Relaxed structures: Cmcm MgTi2O5(110) on Pnma YScO3(110)

1 cell of MgTi2O5(110) on 1 of YScO3(110), with [1-10] along [001]; the film is strained by +4.2% and −2.3% in the plane and −1.2% along its normal. The learned potential PET-MAD placed the film on the substrate, for up to three pairs of terminations. DFT then relaxed up to 6 Å on each side of the interface, with the rest of the substrate held and the rest of the film rigid, and the same atoms of each slab alone.

The strained slab of Cmcm MgTi2O5(110) alone (12 Mg, 60 O and 24 Ti atoms), relaxed in r2SCAN+rVV10:
96
Lattice="5.4169 0 0 0 9.7409 0 0 0 33.6" pbc="T T F"
O 3.495 5.566 7.197
O 3.496 9.389 7.196
O 4.437 2.607 7.357
Mg 4.429 7.478 7.587
O 0.501 6.135 7.792
O 0.501 8.82 7.794
Ti 4.919 0.84 7.885
Ti 4.919 4.374 7.884
O 1.279 1.267 8.401
O 1.279 3.947 8.401
Ti 2.123 5.668 8.5
Ti 2.124 9.288 8.501
Mg 2.634 2.607 8.921
O 2.888 7.478 8.916
O 3.862 0.894 9.355
O 3.862 4.32 9.355
O 1.896 5.628 10.53
O 1.898 9.329 10.532
Mg 2.949 7.478 10.944
O 2.77 2.607 10.951
Ti 3.589 0.809 11.285
Ti 3.589 4.404 11.283
O 4.416 6.163 11.447
O 4.418 8.792 11.446
O 5.243 1.29 11.863
O 5.241 3.924 11.862
Ti 0.671 5.693 12.047
Ti 0.672 9.264 12.046
Mg 1.262 2.607 12.299
O 1.451 7.478 12.391
O 2.354 0.755 12.735
O 2.349 4.459 12.731
O 0.465 5.63 14.001
O 0.465 9.326 14.001
O 1.369 2.607 14.344
Mg 1.556 7.478 14.436
Ti 2.184 4.399 14.646
Ti 2.186 0.816 14.652
O 2.973 6.151 14.941
O 2.974 8.805 14.938
O 3.866 1.279 15.238
O 3.865 3.935 15.231
Ti 4.654 5.689 15.526
Ti 4.657 9.266 15.525
Mg 5.284 2.607 15.739
O 0.056 7.478 15.831
O 0.958 0.755 16.175
O 0.953 4.459 16.171
O 4.486 5.63 17.441
O 4.487 9.326 17.44
O 5.39 2.607 17.784
Mg 0.16 7.478 17.875
Ti 0.79 0.816 18.092
Ti 0.789 4.399 18.086
O 1.578 6.151 18.381
O 1.578 8.805 18.378
O 2.471 1.279 18.678
O 2.469 3.935 18.671
Ti 3.258 5.689 18.966
Ti 3.261 9.266 18.965
Mg 3.889 2.607 19.178
O 4.077 7.478 19.271
O 4.98 0.755 19.615
O 4.975 4.459 19.611
O 3.091 5.63 20.88
O 3.092 9.326 20.88
O 3.995 2.607 21.224
Mg 4.182 7.478 21.316
Ti 4.812 0.816 21.532
Ti 4.81 4.399 21.526
O 0.21 6.158 21.74
O 0.212 8.796 21.736
O 1.055 1.29 22.134
O 1.053 3.921 22.125
Ti 1.873 5.684 22.336
Ti 1.874 9.27 22.334
Mg 2.517 2.608 22.655
O 2.699 7.477 22.663
O 3.557 0.741 23.071
O 3.551 4.473 23.07
O 1.586 5.774 24.25
O 1.587 9.179 24.249
O 2.564 2.606 24.683
Mg 2.832 7.477 24.698
Ti 3.339 0.794 25.095
Ti 3.336 4.418 25.092
O 4.174 6.137 25.224
O 4.175 8.817 25.221
Ti 0.541 5.708 25.728
Ti 0.545 9.245 25.728
O 4.952 1.269 25.8
O 4.95 3.94 25.794
Mg 1.03 2.607 26.012
O 1.009 7.478 26.273
O 1.955 0.696 26.409
O 1.952 4.514 26.408

The interface (12 Mg, 108 O, 16 Sc, 24 Ti and 16 Y atoms), relaxed in r2SCAN+rVV10:
176
Lattice="5.4169 0 0 0 9.7409 0 0 0 53.76" pbc="T T F"
O 0.704 5.636 7.384
Y 2.659 5.24 7.949
O 3.444 7.277 7.915
O 3.901 3.228 8.094
Sc 5.254 6.801 8.633
Sc 2.573 2.067 8.913
O 1.339 0.5 9.133
O 1.793 3.787 9.603
Y 2.679 8.495 9.614
O 4.268 5.472 9.867
Y 5.088 3.46 10.028
O 1.553 6.61 9.968
O 4.783 8.318 10.129
O 3.813 1.438 10.336
Sc 0.12 0.326 10.891
Sc 2.597 5.182 11.066
O 1.699 8.982 11.626
O 0.749 2.133 11.782
Y 0.076 7.031 11.861
O 3.719 3.709 12.072
O 1.009 5.007 12.302
Y 2.847 1.656 12.443
O 3.377 6.596 12.41
O 4.395 9.485 12.693
Sc 0 3.511 13.301
Sc 2.708 8.382 13.301
O 1.025 7.305 13.881
O 2.006 0.429 14.194
Y 2.606 5.322 14.163
O 4.392 2.051 14.411
O 1.683 3.296 14.505
O 4.715 4.917 14.722
Y 5.314 0.025 14.753
O 3.734 7.782 15.035
Sc 2.708 1.835 15.615
Sc 0 6.705 15.615
O 1.683 5.629 16.195
Y 0.102 3.646 16.477
O 0.702 8.494 16.508
O 3.734 0.374 16.725
O 1.025 1.619 16.819
O 3.41 3.241 17.036
Y 2.811 8.089 17.067
O 4.392 6.106 17.349
Sc 0 0.159 17.929
Sc 2.708 5.029 17.929
O 1.025 3.952 18.509
Y 2.606 1.969 18.791
O 2.006 6.817 18.822
O 4.392 8.439 19.039
O 1.683 9.684 19.133
O 4.715 1.565 19.35
Y 5.314 6.413 19.381
O 3.734 4.43 19.663
Sc 0 3.353 20.243
Sc 2.708 8.223 20.243
O 1.664 2.234 20.871
Y 0.14 0.338 21.137
O 0.659 5.135 21.157
O 3.707 6.758 21.302
O 1.011 8.023 21.462
Y 2.796 4.711 21.699
O 3.447 9.593 21.734
O 4.369 2.735 21.881
Sc 5.343 6.561 22.488
Sc 2.829 1.615 22.664
O 1.136 0.559 23.283
O 2.075 3.372 23.408
O 4.217 5.123 23.543
Y 2.517 8.236 23.472
O 1.577 6.213 23.689
Y 5.358 3.202 23.833
O 4.647 8.081 24.055
O 4.093 1.46 24.378
Sc 0.068 0.068 24.932
Sc 2.511 4.648 24.943
O 1.539 8.502 25.413
O 0.622 4.406 25.512
Y 0.07 6.494 25.487
O 3.365 6.109 26.025
O 1.15 1.02 26.912
O 2.699 3.757 27.004
Mg 2.259 8.671 27.274
O 3.848 0.372 27.408
O 1.204 6.765 27.357
Ti 2.877 2.088 27.721
Ti 2.975 5.697 27.795
O 3.722 7.5 28.188
Ti 0.029 0.8 28.376
O 4.495 2.463 28.544
O 4.627 5.225 28.451
Ti 5.385 6.976 28.738
O 0.804 8.823 28.831
Mg 0.481 3.827 28.965
O 1.714 2.114 29.165
O 1.819 5.396 29.322
O 5.309 0.816 30.522
O 5.393 6.894 30.596
O 0.752 3.791 30.949
Mg 0.983 8.74 30.933
Ti 1.56 2.023 31.203
Ti 1.639 5.598 31.203
O 2.436 0.28 31.36
O 2.438 7.374 31.427
O 3.228 2.511 31.793
O 3.285 5.141 31.807
Ti 4.093 0.761 32.006
Ti 4.087 6.918 32.091
Mg 4.691 3.819 32.279
O 4.88 8.69 32.371
O 0.366 1.967 32.715
O 0.361 5.671 32.711
O 3.894 0.797 33.98
O 3.894 6.842 33.98
O 4.798 3.819 34.324
Mg 4.984 8.69 34.416
Ti 0.197 2.028 34.632
Ti 0.196 5.611 34.626
O 0.986 0.276 34.918
O 0.985 7.363 34.921
O 1.878 2.491 35.218
O 1.877 5.146 35.211
Ti 2.669 0.737 35.505
Ti 2.665 6.901 35.506
Mg 3.296 3.819 35.719
O 3.485 8.69 35.811
O 4.387 1.967 36.155
O 4.382 5.671 36.151
O 2.499 0.797 37.42
O 2.498 6.842 37.42
O 3.402 3.819 37.764
Mg 3.589 8.69 37.855
Ti 4.219 2.028 38.072
Ti 4.217 5.611 38.066
O 5.007 0.276 38.358
O 5.007 7.363 38.361
O 0.483 2.491 38.658
O 0.481 5.146 38.651
Ti 1.273 0.737 38.945
Ti 1.27 6.901 38.946
Mg 1.9 3.819 39.158
O 2.089 8.69 39.251
O 2.992 1.967 39.595
O 2.987 5.671 39.591
O 1.104 0.797 40.86
O 1.103 6.842 40.86
O 2.007 3.819 41.204
Mg 2.194 8.69 41.295
Ti 2.824 2.028 41.512
Ti 2.822 5.611 41.506
O 3.641 0.267 41.716
O 3.639 7.37 41.72
O 4.483 2.502 42.114
O 4.482 5.133 42.105
Ti 5.303 0.741 42.315
Ti 5.302 6.896 42.316
Mg 0.529 3.82 42.635
O 0.711 8.689 42.643
O 1.562 5.685 43.05
O 1.569 1.953 43.051
O 5.016 0.65 44.228
O 5.015 6.986 44.23
O 0.576 3.818 44.663
Mg 0.844 8.689 44.678
Ti 1.351 2.006 45.075
Ti 1.348 5.63 45.072
O 2.186 0.288 45.201
O 2.186 7.349 45.204
Ti 3.974 0.716 45.708
Ti 3.97 6.92 45.708
O 2.964 2.481 45.78
O 2.962 5.152 45.774
Mg 4.458 3.819 45.992
O 4.438 8.69 46.253
O 5.384 1.908 46.389
O 5.381 5.726 46.388
